Relaxed structures from a DFT study of interstitial F at the coincidence interface of tetragonal MoSi2(110) with Si-terminated 3C-SiC(111)

They can include metastable forms and reference structures, such as a clean host or a free molecule. Learned potentials proposed many of the starting structures, and made any amorphous part.

A periodic cell (C36FMo24Si84), relaxed in r2SCAN with the first 30 atoms held:
145
Lattice="9.0347 0 0 4.4959 7.8367 0 -0.4958 0.0552 24.0466" pbc="T T T"
Si 1.462 2.623 20.817
Si 4.448 2.596 20.824
Si 2.939 5.212 20.77
Si 4.48 7.847 20.835
Si 7.48 7.832 20.814
Si 10.461 7.825 20.773
Si 7.458 2.603 20.939
Si 5.952 5.205 20.933
Si 8.965 5.215 20.911
C 11.989 6.964 21.324
C 2.941 1.724 21.387
C 5.919 1.68 21.503
C 4.384 4.33 21.497
C 7.455 4.339 21.492
C 10.521 4.354 21.494
C 8.992 6.992 21.493
C 9.02 1.738 21.565
C 5.98 6.989 21.563
Si 11.907 6.914 23.203
Si 2.877 1.684 23.277
Si 9.576 2.962 23.502
Mo 2.838 4.301 23.549
Si 7.32 6.858 23.499
Mo 5.127 0.347 23.55
Mo 0.604 0.367 23.583
Si 7.329 1.659 23.645
Si 5.136 2.99 23.623
Si 5.071 5.556 23.643
Mo 7.377 4.29 23.733
Si 9.638 5.598 23.667
Si 2.206 0.96 1.689
Si 2.232 3.578 1.719
Si 4.48 7.509 1.694
Si 8.985 7.517 1.717
Si 6.722 0.938 1.756
Mo 4.469 2.271 1.767
Mo 8.995 2.275 1.798
Si 6.736 3.584 1.813
Si 4.432 4.888 1.755
Si 8.985 4.886 1.81
Mo 6.724 6.194 1.797
Mo 11.247 6.197 1.794
Mo 1.093 0.321 4.016
Mo 5.607 0.325 4.016
Si 3.355 1.633 3.984
Si 7.879 1.635 4.004
Si 5.582 2.924 4
Si 10.111 2.928 4.007
Mo 3.339 4.236 4.02
Mo 7.858 4.241 4.045
Si 5.606 5.553 4.002
Si 10.129 5.556 3.994
Si 7.839 6.848 4.002
Si 12.359 6.848 4.002
Si 2.205 0.975 6.231
Si 6.727 0.982 6.248
Mo 11.23 6.204 6.247
Si 4.474 7.519 6.241
Si 8.984 7.513 6.246
Mo 4.476 2.287 6.254
Mo 8.994 2.287 6.276
Si 2.216 3.601 6.267
Si 6.75 3.603 6.277
Si 4.451 4.89 6.254
Si 8.976 4.891 6.282
Mo 6.72 6.205 6.277
Si 12.299 6.855 8.432
Mo 1.081 0.333 8.506
Mo 5.608 0.331 8.476
Si 3.343 1.649 8.458
Si 7.885 1.647 8.536
Si 5.607 2.954 8.494
Mo 3.326 4.258 8.494
Si 5.616 5.545 8.523
Si 7.851 6.853 8.523
Si 10.099 2.935 8.572
Mo 7.87 4.252 8.568
Si 10.118 5.56 8.582
Si 4.497 7.178 10.481
Mo 4.471 2.321 10.584
Si 2.302 0.999 10.682
Si 6.644 1.013 10.674
Mo 11.264 6.229 10.726
Si 8.993 7.562 10.742
Si 2.236 3.589 10.792
Si 6.722 3.597 10.818
Si 4.46 4.817 10.793
Mo 6.726 6.231 10.778
Mo 9.024 2.291 10.86
Si 9.006 4.897 10.968
F -0.042 0.324 12.016
Si 4.459 2.559 13.106
Si 2.916 5.241 13.201
Si 6.015 5.256 13.224
Si 7.395 7.732 13.189
Si 10.498 7.759 13.195
Si 1.393 2.606 13.258
Si 7.524 2.635 13.285
Si 8.973 5.171 13.291
Si 4.444 7.841 13.704
C 2.931 1.687 13.795
C 5.994 1.703 13.815
C 4.465 4.335 13.795
C 10.489 4.333 13.93
C 8.958 6.938 13.856
C 7.469 4.348 13.966
C 5.947 6.94 14.034
C 11.97 6.939 13.997
C 8.977 1.76 14.068
Si 2.949 1.712 15.72
Si 5.982 1.72 15.748
Si 4.464 4.337 15.733
Si 7.467 4.338 15.828
Si 10.48 4.33 15.802
Si 8.96 6.945 15.769
Si 8.981 1.758 15.917
Si 5.968 6.94 15.889
Si 11.963 6.938 15.873
C 4.461 0.856 16.371
C 2.962 3.45 16.379
C 5.959 3.459 16.42
C 10.45 6.068 16.435
C 1.47 0.863 16.461
C 7.469 0.858 16.467
C 8.972 3.493 16.497
C 4.45 6.06 16.456
C 7.476 6.071 16.473
Si 1.468 0.865 18.328
Si 4.463 0.858 18.274
Si 7.473 0.86 18.341
Si 2.956 3.462 18.277
Si 5.963 3.466 18.335
Si 4.452 6.073 18.333
Si 10.456 6.074 18.313
Si 8.961 3.482 18.373
Si 7.465 6.066 18.36
C 1.444 2.608 18.944
C 4.456 2.593 18.932
C 2.937 5.2 18.901
C 4.463 7.83 18.95
C 7.463 7.814 18.941
C 10.455 7.821 18.905
C 7.463 2.584 19.011
C 5.944 5.21 19.003
C 8.974 5.217 19.011

A periodic cell (C36FMo24Si84), relaxed in r2SCAN with the first 30 atoms held:
145
Lattice="9.0347 0 0 4.4959 7.8367 0 -0.4958 0.0552 24.0466" pbc="T T T"
Si 1.462 2.623 20.817
Si 4.448 2.596 20.824
Si 2.939 5.212 20.77
Si 4.48 7.847 20.835
Si 7.48 7.832 20.814
Si 10.461 7.825 20.773
Si 7.458 2.603 20.939
Si 5.952 5.205 20.933
Si 8.965 5.215 20.911
C 11.989 6.964 21.324
C 2.941 1.724 21.387
C 5.919 1.68 21.503
C 4.384 4.33 21.497
C 7.455 4.339 21.492
C 10.521 4.354 21.494
C 8.992 6.992 21.493
C 9.02 1.738 21.565
C 5.98 6.989 21.563
Si 11.907 6.914 23.203
Si 2.877 1.684 23.277
Si 9.576 2.962 23.502
Mo 2.838 4.301 23.549
Si 7.32 6.858 23.499
Mo 5.127 0.347 23.55
Mo 0.604 0.367 23.583
Si 7.329 1.659 23.645
Si 5.136 2.99 23.623
Si 5.071 5.556 23.643
Mo 7.377 4.29 23.733
Si 9.638 5.598 23.667
Si 2.213 0.967 1.688
Si 2.239 3.586 1.72
Si 4.488 7.517 1.697
Si 8.992 7.524 1.719
Si 6.73 0.946 1.755
Mo 4.476 2.279 1.761
Mo 9.004 2.283 1.794
Si 6.742 3.591 1.813
Si 4.441 4.898 1.754
Si 8.996 4.896 1.808
Mo 6.733 6.202 1.793
Mo 11.258 6.207 1.787
Mo 1.107 0.337 4.014
Mo 5.622 0.339 4.008
Si 3.364 1.645 3.982
Si 7.892 1.647 4.001
Si 5.599 2.94 3.995
Si 10.128 2.944 4.002
Mo 3.356 4.253 4.008
Mo 7.875 4.257 4.034
Si 5.619 5.571 4.001
Si 10.149 5.574 4.001
Si 7.855 6.865 3.998
Si 12.377 6.865 4.006
Si 6.756 0.996 6.248
Mo 4.491 2.308 6.227
Si 4.477 4.922 6.249
Mo 11.261 6.233 6.249
Si 9.002 7.533 6.244
Si 2.221 0.995 6.251
Mo 9.014 2.316 6.258
Si 2.241 3.625 6.254
Si 6.77 3.627 6.257
Si 9.003 4.922 6.268
Mo 6.745 6.225 6.26
Si 4.491 7.541 6.266
Si 5.616 2.949 8.414
Mo 1.11 0.358 8.504
Mo 5.623 0.352 8.452
Si 3.366 1.667 8.469
Si 7.916 1.687 8.526
Si 10.156 2.981 8.523
Mo 3.362 4.296 8.461
Mo 7.89 4.293 8.529
Si 5.619 5.619 8.52
Si 7.867 6.889 8.527
Si 10.156 5.594 8.562
Si 12.385 6.895 8.553
Si 6.467 3.857 10.546
Si 6.715 0.948 10.601
Mo 4.523 2.355 10.571
Si 2.267 1.036 10.73
Mo 9.197 2.312 10.694
Si 4.387 5.02 10.748
Mo 11.26 6.257 10.732
Si 8.995 7.6 10.745
Si 2.294 3.612 10.762
Mo 6.734 6.285 10.768
Si 9.051 5.003 10.938
Si 4.499 7.593 11
F 7.608 2.817 12.022
Si 4.435 2.546 13.111
Si 1.377 2.55 13.209
Si 2.887 5.207 13.205
Si 5.991 5.249 13.241
Si 7.378 7.701 13.199
Si 10.471 7.724 13.222
Si 8.953 5.133 13.299
Si 4.419 7.787 13.373
Si 7.429 2.586 13.658
C 2.915 1.66 13.798
C 4.444 4.317 13.8
C 5.918 1.654 13.909
C 10.467 4.28 13.916
C 8.932 6.899 13.872
C 8.949 1.696 14.012
C 7.434 4.346 14.036
C 5.913 6.936 14.015
C 11.953 6.913 13.973
Si 2.929 1.693 15.72
Si 4.445 4.322 15.738
Si 5.928 1.683 15.819
Si 10.462 4.304 15.791
Si 8.938 6.921 15.782
Si 11.957 6.924 15.839
Si 8.974 1.706 15.882
Si 7.444 4.347 15.885
Si 5.933 6.936 15.86
C 4.42 0.826 16.408
C 2.945 3.432 16.38
C 5.936 3.442 16.447
C 10.44 6.048 16.425
C 1.453 0.846 16.459
C 7.453 0.835 16.467
C 8.955 3.459 16.485
C 4.433 6.047 16.451
C 7.445 6.074 16.492
Si 4.443 0.842 18.294
Si 7.466 0.846 18.339
Si 1.455 0.855 18.325
Si 2.945 3.452 18.277
Si 4.441 6.065 18.326
Si 10.448 6.062 18.304
Si 5.949 3.457 18.35
Si 8.952 3.465 18.366
Si 7.449 6.063 18.369
C 1.435 2.598 18.946
C 4.444 2.583 18.94
C 2.928 5.191 18.901
C 10.446 7.809 18.907
C 7.454 2.573 19.014
C 5.931 5.203 19.01
C 8.964 5.206 19.007
C 4.454 7.821 18.952
C 7.447 7.806 18.954

A periodic cell (C36FMo24Si84), relaxed in r2SCAN with the first 30 atoms held:
145
Lattice="9.0347 0 0 4.4959 7.8367 0 -0.4958 0.0552 24.0466" pbc="T T T"
Si 1.462 2.623 20.817
Si 4.448 2.596 20.824
Si 2.939 5.212 20.77
Si 4.48 7.847 20.835
Si 7.48 7.832 20.814
Si 10.461 7.825 20.773
Si 7.458 2.603 20.939
Si 5.952 5.205 20.933
Si 8.965 5.215 20.911
C 11.989 6.964 21.324
C 2.941 1.724 21.387
C 5.919 1.68 21.503
C 4.384 4.33 21.497
C 7.455 4.339 21.492
C 10.521 4.354 21.494
C 8.992 6.992 21.493
C 9.02 1.738 21.565
C 5.98 6.989 21.563
Si 11.907 6.914 23.203
Si 2.877 1.684 23.277
Si 9.576 2.962 23.502
Mo 2.838 4.301 23.549
Si 7.32 6.858 23.499
Mo 5.127 0.347 23.55
Mo 0.604 0.367 23.583
Si 7.329 1.659 23.645
Si 5.136 2.99 23.623
Si 5.071 5.556 23.643
Mo 7.377 4.29 23.733
Si 9.638 5.598 23.667
Si 2.209 0.954 1.689
Si 2.236 3.573 1.717
Si 4.483 7.504 1.694
Si 8.988 7.511 1.716
Si 6.726 0.932 1.753
Mo 4.472 2.266 1.763
Mo 8.999 2.27 1.794
Si 6.739 3.578 1.813
Si 4.436 4.883 1.754
Si 8.99 4.882 1.81
Mo 6.728 6.189 1.794
Mo 11.252 6.191 1.791
Mo 1.098 0.311 4.014
Mo 5.613 0.313 4.007
Si 3.359 1.621 3.985
Si 7.885 1.624 3.999
Si 5.589 2.914 3.998
Si 10.121 2.92 3.994
Mo 3.346 4.226 4.014
Mo 7.865 4.231 4.04
Si 5.61 5.543 3.998
Si 10.139 5.547 4.001
Si 7.846 6.838 3.998
Si 12.367 6.838 4.003
Si 2.209 0.96 6.246
Si 6.735 0.96 6.228
Mo 4.486 2.267 6.243
Si 8.992 7.499 6.233
Mo 9.005 2.278 6.255
Si 2.227 3.585 6.258
Si 6.755 3.589 6.272
Si 4.46 4.878 6.253
Si 8.988 4.877 6.282
Mo 6.727 6.188 6.263
Mo 11.245 6.195 6.252
Si 4.479 7.497 6.255
Si 7.941 1.63 8.43
Mo 1.091 0.315 8.512
Mo 5.628 0.31 8.451
Si 3.337 1.62 8.462
Si 5.603 2.952 8.482
Mo 3.34 4.226 8.461
Si 5.609 5.553 8.525
Si 7.839 6.822 8.48
Si 12.376 6.834 8.543
Si 10.115 2.921 8.589
Mo 7.876 4.234 8.558
Si 10.141 5.537 8.556
Si 6.705 1.248 10.47
Mo 4.469 2.304 10.58
Si 8.889 7.53 10.579
Si 4.469 4.885 10.689
Mo 11.307 6.145 10.69
Si 2.227 0.982 10.751
Mo 9.012 2.268 10.85
Si 2.264 3.611 10.793
Mo 6.715 6.209 10.752
Si 6.706 3.66 10.89
Si 4.508 7.461 10.887
Si 9.007 4.975 10.98
F 6.486 0.057 11.99
Si 4.449 2.573 13.115
Si 1.383 2.591 13.227
Si 2.901 5.227 13.212
Si 6.011 5.262 13.215
Si 7.391 7.747 13.188
Si 7.508 2.652 13.301
Si 8.979 5.172 13.3
Si 4.432 7.829 13.356
Si 10.49 7.855 13.611
C 2.927 1.695 13.8
C 4.461 4.349 13.798
C 5.975 1.785 13.943
C 10.479 4.313 13.932
C 8.952 6.95 13.876
C 8.962 1.728 13.988
C 7.467 4.367 13.975
C 11.982 6.93 14.029
C 5.924 6.96 13.982
Si 2.942 1.719 15.722
Si 4.46 4.348 15.738
Si 5.972 1.77 15.832
Si 7.463 4.348 15.833
Si 10.473 4.325 15.799
Si 8.943 6.945 15.812
Si 5.943 6.96 15.841
Si 8.973 1.737 15.857
Si 11.99 6.936 15.883
C 1.459 0.869 16.443
C 4.452 0.865 16.395
C 2.961 3.455 16.381
C 10.453 6.069 16.434
C 7.468 0.862 16.47
C 5.955 3.495 16.464
C 8.964 3.478 16.476
C 4.459 6.065 16.465
C 7.452 6.084 16.467
Si 1.461 0.869 18.315
Si 4.457 0.862 18.29
Si 7.476 0.864 18.343
Si 2.954 3.466 18.279
Si 4.455 6.078 18.337
Si 10.455 6.075 18.313
Si 5.961 3.482 18.358
Si 8.958 3.477 18.36
Si 7.455 6.073 18.359
C 1.442 2.61 18.941
C 4.454 2.599 18.939
C 2.937 5.204 18.901
C 7.456 7.819 18.942
C 10.455 7.823 18.906
C 7.461 2.587 19.015
C 5.941 5.22 19.018
C 8.969 5.217 19.002
C 4.463 7.834 18.952

A periodic cell (C36FMo24Si84), relaxed in r2SCAN with the first 30 atoms held:
145
Lattice="9.0347 0 0 4.4959 7.8367 0 -0.4958 0.0552 24.0466" pbc="T T T"
Si 1.462 2.623 20.817
Si 4.448 2.596 20.824
Si 2.939 5.212 20.77
Si 4.48 7.847 20.835
Si 7.48 7.832 20.814
Si 10.461 7.825 20.773
Si 7.458 2.603 20.939
Si 5.952 5.205 20.933
Si 8.965 5.215 20.911
C 11.989 6.964 21.324
C 2.941 1.724 21.387
C 5.919 1.68 21.503
C 4.384 4.33 21.497
C 7.455 4.339 21.492
C 10.521 4.354 21.494
C 8.992 6.992 21.493
C 9.02 1.738 21.565
C 5.98 6.989 21.563
Si 11.907 6.914 23.203
Si 2.877 1.684 23.277
Si 9.576 2.962 23.502
Mo 2.838 4.301 23.549
Si 7.32 6.858 23.499
Mo 5.127 0.347 23.55
Mo 0.604 0.367 23.583
Si 7.329 1.659 23.645
Si 5.136 2.99 23.623
Si 5.071 5.556 23.643
Mo 7.377 4.29 23.733
Si 9.638 5.598 23.667
Si 2.204 0.95 1.691
Si 2.231 3.569 1.72
Si 4.479 7.5 1.695
Si 8.984 7.507 1.719
Si 6.722 0.928 1.756
Mo 4.467 2.262 1.765
Mo 8.994 2.266 1.799
Si 6.736 3.575 1.813
Si 4.432 4.88 1.756
Si 8.986 4.878 1.812
Mo 6.724 6.185 1.798
Mo 11.247 6.187 1.795
Mo 1.088 0.303 4.019
Mo 5.605 0.307 4.016
Si 3.351 1.614 3.985
Si 7.877 1.617 4.004
Si 5.584 2.908 3.995
Si 10.109 2.91 4.007
Mo 3.337 4.218 4.019
Mo 7.857 4.224 4.047
Si 5.602 5.536 4.004
Si 10.131 5.54 4.004
Si 7.838 6.831 4.003
Si 12.357 6.83 4.008
Si 2.192 0.945 6.24
Si 6.732 0.952 6.247
Mo 4.477 2.262 6.238
Si 8.985 7.483 6.246
Mo 8.993 2.257 6.278
Si 2.211 3.576 6.261
Si 6.745 3.577 6.276
Si 4.446 4.867 6.259
Si 8.971 4.866 6.288
Mo 6.713 6.182 6.275
Mo 11.232 6.182 6.26
Si 4.462 7.49 6.254
Si 3.384 1.607 8.39
Mo 1.067 0.3 8.539
Mo 5.622 0.304 8.469
Si 7.875 1.618 8.54
Si 5.605 2.923 8.496
Mo 3.314 4.217 8.482
Si 5.582 5.526 8.519
Si 7.825 6.817 8.518
Si 12.35 6.813 8.538
Si 10.078 2.919 8.571
Mo 7.861 4.213 8.555
Si 10.117 5.528 8.566
Si 2.224 1.277 10.47
Mo 4.46 2.274 10.58
Si 9.038 7.483 10.61
Si 6.678 0.963 10.734
Si 4.452 4.852 10.696
Mo 6.642 6.088 10.7
Mo 11.238 6.178 10.724
Si 6.671 3.585 10.82
Mo 8.978 2.236 10.895
Si 2.233 3.649 10.885
Si 4.396 7.423 10.854
Si 8.941 4.936 10.982
F 2.386 0.053 11.953
Si 4.475 2.587 13.115
Si 6.032 5.244 13.219
Si 2.919 5.254 13.192
Si 10.514 7.786 13.179
Si 1.408 2.647 13.286
Si 7.529 2.63 13.256
Si 8.966 5.175 13.297
Si 4.477 7.854 13.332
Si 7.432 7.861 13.576
C 5.998 1.718 13.823
C 4.47 4.359 13.798
C 2.95 1.785 13.916
C 10.49 4.368 13.949
C 8.971 6.96 13.856
C 12.007 6.975 13.926
C 8.994 1.744 13.99
C 7.476 4.339 13.969
C 5.95 6.948 14.027
Si 5.99 1.735 15.749
Si 4.468 4.355 15.736
Si 2.958 1.771 15.803
Si 7.473 4.34 15.824
Si 10.483 4.35 15.812
Si 8.977 6.956 15.802
Si 11.995 6.971 15.813
Si 8.99 1.746 15.858
Si 5.948 6.948 15.878
C 4.469 0.873 16.391
C 7.48 0.872 16.446
C 2.967 3.494 16.421
C 5.961 3.472 16.423
C 10.478 6.095 16.42
C 1.471 0.873 16.457
C 8.979 3.486 16.477
C 4.447 6.076 16.451
C 7.476 6.081 16.463
Si 1.465 0.872 18.326
Si 4.469 0.867 18.288
Si 7.481 0.869 18.327
Si 2.959 3.482 18.3
Si 5.965 3.475 18.335
Si 4.452 6.085 18.329
Si 10.467 6.088 18.307
Si 8.965 3.483 18.36
Si 7.466 6.073 18.355
C 1.446 2.615 18.946
C 4.459 2.603 18.938
C 2.94 5.216 18.909
C 4.464 7.838 18.949
C 7.465 7.821 18.94
C 10.463 7.831 18.905
C 7.466 2.591 19.006
C 5.944 5.219 19
C 8.98 5.223 18.998

A periodic cell (C36FMo24Si84), relaxed in r2SCAN with the first 30 atoms held:
145
Lattice="9.0347 0 0 4.4959 7.8367 0 -0.4958 0.0552 24.0466" pbc="T T T"
Si 1.462 2.623 20.817
Si 4.448 2.596 20.824
Si 2.939 5.212 20.77
Si 4.48 7.847 20.835
Si 7.48 7.832 20.814
Si 10.461 7.825 20.773
Si 7.458 2.603 20.939
Si 5.952 5.205 20.933
Si 8.965 5.215 20.911
C 11.989 6.964 21.324
C 2.941 1.724 21.387
C 5.919 1.68 21.503
C 4.384 4.33 21.497
C 7.455 4.339 21.492
C 10.521 4.354 21.494
C 8.992 6.992 21.493
C 9.02 1.738 21.565
C 5.98 6.989 21.563
Si 11.907 6.914 23.203
Si 2.877 1.684 23.277
Si 9.576 2.962 23.502
Mo 2.838 4.301 23.549
Si 7.32 6.858 23.499
Mo 5.127 0.347 23.55
Mo 0.604 0.367 23.583
Si 7.329 1.659 23.645
Si 5.136 2.99 23.623
Si 5.071 5.556 23.643
Mo 7.377 4.29 23.733
Si 9.638 5.598 23.667
Si 2.194 0.987 1.689
Si 2.219 3.607 1.72
Si 4.468 7.536 1.696
Si 8.971 7.545 1.719
Si 6.71 0.967 1.756
Mo 4.455 2.299 1.758
Mo 8.984 2.303 1.793
Si 6.722 3.613 1.813
Si 4.421 4.919 1.753
Si 8.975 4.918 1.809
Mo 6.714 6.221 1.791
Mo 11.236 6.228 1.787
Mo 1.067 0.376 4.008
Mo 5.581 0.378 4.005
Si 3.326 1.685 3.984
Si 7.85 1.687 4.002
Si 5.56 2.981 3.992
Si 10.088 2.985 4
Mo 3.316 4.293 4.005
Mo 7.835 4.297 4.035
Si 5.581 5.611 3.999
Si 10.107 5.615 4.002
Si 7.817 6.905 4.002
Si 12.337 6.905 4.007
Si 2.161 1.051 6.243
Mo 4.437 2.369 6.223
Si 4.426 4.985 6.242
Mo 11.202 6.289 6.245
Si 6.691 1.055 6.251
Mo 8.955 2.362 6.252
Si 2.176 3.684 6.251
Si 6.706 3.684 6.263
Si 8.941 4.979 6.278
Mo 6.681 6.297 6.257
Si 4.43 7.597 6.261
Si 8.947 7.594 6.252
Si 3.298 1.775 8.409
Mo 3.298 4.377 8.44
Mo 1.033 0.434 8.523
Mo 5.557 0.433 8.46
Si 7.807 1.742 8.506
Si 10.039 3.042 8.53
Si 5.554 3.06 8.477
Mo 7.809 4.372 8.493
Si 5.56 5.674 8.534
Si 7.803 6.947 8.534
Si 10.074 5.672 8.565
Si 12.31 6.976 8.555
Si 2.442 0.907 10.553
Mo 4.393 2.427 10.567
Si 2.204 3.817 10.599
Si 6.642 1.143 10.711
Mo 8.756 2.461 10.675
Si 4.425 5.024 10.735
Mo 11.201 6.329 10.726
Si 6.64 3.707 10.76
Mo 6.673 6.323 10.778
Si 9.036 7.624 10.797
Si 8.934 5.007 10.987
Si 4.363 7.637 10.964
F 1.307 1.992 12.022
Si 4.486 2.519 13.12
Si 7.556 2.554 13.234
Si 2.938 5.187 13.19
Si 6.032 5.202 13.222
Si 10.506 7.701 13.221
Si 8.981 5.114 13.304
Si 7.44 7.662 13.252
Si 4.469 7.759 13.369
Si 1.487 2.469 13.618
C 6.014 1.649 13.82
C 4.481 4.291 13.799
C 3.028 1.6 13.924
C 10.513 4.25 13.915
C 7.48 4.274 13.95
C 8.989 6.865 13.91
C 5.955 6.89 14.014
C 11.996 6.885 13.966
C 8.979 1.655 14.059
Si 4.479 4.3 15.736
Si 3.008 1.646 15.806
Si 5.999 1.674 15.75
Si 7.477 4.291 15.813
Si 10.496 4.288 15.823
Si 8.977 6.894 15.797
Si 11.994 6.901 15.836
Si 8.977 1.675 15.899
Si 5.969 6.904 15.86
C 4.504 0.799 16.424
C 2.982 3.41 16.4
C 5.971 3.417 16.422
C 10.48 6.026 16.435
C 1.483 0.818 16.47
C 7.475 0.805 16.474
C 8.982 3.434 16.48
C 4.463 6.023 16.453
C 7.48 6.027 16.47
Si 1.474 0.836 18.331
Si 4.482 0.827 18.3
Si 7.481 0.831 18.341
Si 2.967 3.44 18.29
Si 5.971 3.442 18.333
Si 10.471 6.047 18.313
Si 4.462 6.051 18.327
Si 8.968 3.452 18.362
Si 7.469 6.04 18.354
C 1.451 2.586 18.947
C 4.466 2.571 18.941
C 2.948 5.179 18.908
C 7.471 7.79 18.948
C 10.469 7.791 18.919
C 7.47 2.56 19.012
C 5.949 5.188 19.006
C 8.982 5.192 19.007
C 4.47 7.807 18.955

A periodic cell (C36FMo24Si84), relaxed in r2SCAN with the first 30 atoms held:
145
Lattice="9.0347 0 0 4.4959 7.8367 0 -0.4958 0.0552 24.0466" pbc="T T T"
Si 1.462 2.623 20.817
Si 4.448 2.596 20.824
Si 2.939 5.212 20.77
Si 4.48 7.847 20.835
Si 7.48 7.832 20.814
Si 10.461 7.825 20.773
Si 7.458 2.603 20.939
Si 5.952 5.205 20.933
Si 8.965 5.215 20.911
C 11.989 6.964 21.324
C 2.941 1.724 21.387
C 5.919 1.68 21.503
C 4.384 4.33 21.497
C 7.455 4.339 21.492
C 10.521 4.354 21.494
C 8.992 6.992 21.493
C 9.02 1.738 21.565
C 5.98 6.989 21.563
Si 11.907 6.914 23.203
Si 2.877 1.684 23.277
Si 9.576 2.962 23.502
Mo 2.838 4.301 23.549
Si 7.32 6.858 23.499
Mo 5.127 0.347 23.55
Mo 0.604 0.367 23.583
Si 7.329 1.659 23.645
Si 5.136 2.99 23.623
Si 5.071 5.556 23.643
Mo 7.377 4.29 23.733
Si 9.638 5.598 23.667
Si 2.23 0.906 1.692
Si 2.257 3.523 1.718
Si 4.507 7.458 1.695
Si 9.012 7.463 1.72
Si 6.748 0.882 1.754
Mo 4.493 2.216 1.768
Mo 9.019 2.223 1.799
Si 6.761 3.528 1.812
Si 4.459 4.832 1.756
Si 9.011 4.832 1.81
Mo 6.748 6.143 1.801
Mo 11.275 6.141 1.795
Mo 1.141 0.22 4.027
Mo 5.656 0.222 4.017
Si 3.4 1.528 3.992
Si 7.929 1.529 4.004
Si 5.627 2.816 4.001
Si 10.161 2.82 4.007
Mo 3.387 4.133 4.021
Mo 7.905 4.136 4.044
Si 5.654 5.45 4.005
Si 10.184 5.454 3.995
Si 7.888 6.745 4.005
Si 12.417 6.749 4
Si 6.806 0.827 6.25
Mo 11.318 6.065 6.242
Si 9.055 7.368 6.248
Si 2.272 0.815 6.271
Mo 4.542 2.123 6.258
Mo 9.065 2.131 6.287
Si 2.291 3.442 6.258
Si 6.806 3.44 6.254
Si 4.525 4.739 6.259
Si 9.043 4.734 6.257
Mo 6.792 6.051 6.281
Si 4.551 7.367 6.275
Si 10.244 5.411 8.412
Mo 5.723 0.145 8.484
Si 3.429 1.44 8.514
Si 5.678 2.749 8.496
Mo 3.419 4.042 8.468
Mo 7.95 4.039 8.526
Si 5.697 5.353 8.532
Si 7.938 6.648 8.524
Si 12.472 6.66 8.532
Mo 1.184 0.122 8.593
Si 7.969 1.436 8.555
Si 10.205 2.696 8.56
Si 9.414 4.463 10.446
Mo 4.559 2.101 10.626
Mo 11.362 5.941 10.631
Si 9.129 7.369 10.631
Si 4.566 4.657 10.678
Si 6.791 0.723 10.84
Si 6.751 3.294 10.791
Mo 6.78 5.906 10.75
Si 2.378 0.696 10.925
Mo 9.081 2.055 10.904
Si 2.423 3.326 10.877
Si 4.576 7.197 10.896
F 8.519 5.125 11.915
Si 4.422 2.669 13.148
Si 2.851 5.364 13.146
Si 5.965 0.121 13.193
Si 5.929 5.373 13.238
Si -0.083 0.117 13.296
Si 2.828 0.125 13.253
Si 1.364 2.69 13.275
Si 7.473 2.711 13.295
Si 8.894 5.316 13.581
C 4.393 4.452 13.795
C 8.902 7.104 13.83
C 5.947 1.845 13.895
C 2.904 1.855 13.904
C 10.423 4.442 13.922
C 11.931 7.081 13.905
C 8.939 1.83 14.009
C 7.386 4.441 14.013
C 5.891 7.079 13.979
Si 4.418 4.428 15.732
Si 2.915 1.82 15.775
Si 5.949 1.819 15.79
Si 10.444 4.412 15.818
Si 5.912 7.047 15.834
Si 11.948 7.048 15.791
Si 8.921 7.065 15.797
Si 8.948 1.813 15.869
Si 7.404 4.412 15.87
C 4.428 0.953 16.407
C 2.924 3.55 16.407
C 4.413 6.154 16.425
C 10.428 6.166 16.401
C 1.433 0.945 16.46
C 7.441 0.937 16.458
C 5.905 3.547 16.458
C 8.932 3.556 16.483
C 7.429 6.165 16.454
Si 1.443 0.912 18.324
Si 4.443 0.909 18.296
Si 7.458 0.906 18.332
Si 2.933 3.519 18.294
Si 4.43 6.129 18.313
Si 10.442 6.129 18.298
Si 5.936 3.519 18.354
Si 8.939 3.523 18.367
Si 7.439 6.121 18.352
C 4.434 2.639 18.944
C 1.424 2.651 18.947
C 2.92 5.252 18.898
C 4.445 7.873 18.949
C 7.443 7.86 18.943
C 10.442 7.865 18.906
C 7.443 2.625 19.011
C 5.922 5.26 19.002
C 8.957 5.261 18.995
